Relaxed crystal structures

Tl2Cu2SnSe4 (Fmm2), relaxed in r2SCAN+rVV10:
{"group": "Fmm2", "cell": {"a": 11.109, "b": 11.637, "c": 6.744}, "sites": [["Tl", "8b", 0.25, 0.25, 0], ["Cu", "8d", 0.1177, 0, 0.0932], ["Sn", "4a", 0, 0, 0.52], ["Se", "8c", 0, 0.1612, 0.2568], ["Se", "8d", 0.1808, 0, 0.7538]]}

CsCu2NbSe4 (Ama2), relaxed in r2SCAN+rVV10:
{"group": "Ama2", "cell": {"a": 7.739, "b": 19.66, "c": 5.701}, "sites": [["Cs", "4b", 0.25, 0.8161, 0.75], ["Nb", "4b", 0.25, 0.1052, 0.0017], ["Cu", "4b", 0.25, 0.1019, 0.5011], ["Cu", "4a", 0, 0, 0.0154], ["Se", "8c", -0.0042, 0.1024, 0.2511], ["Se", "4b", 0.25, 0.0026, 0.7558], ["Se", "4b", 0.25, 0.2028, 0.7458]]}

RbCuSc2Se4 (Cmcm), relaxed in r2SCAN+rVV10:
{"group": "Cmcm", "cell": {"a": 3.951, "b": 13.709, "c": 13.84}, "sites": [["Rb", "4c", 0, 0.1142, 0.25], ["Sc", "8f", 0, 0.3677, 0.0652], ["Cu", "4c", 0, 0.8346, 0.25], ["Se", "8f", 0, 0.259, 0.6035], ["Se", "4c", 0, 0.4313, 0.25], ["Se", "4a", 0, 0, 0]]}
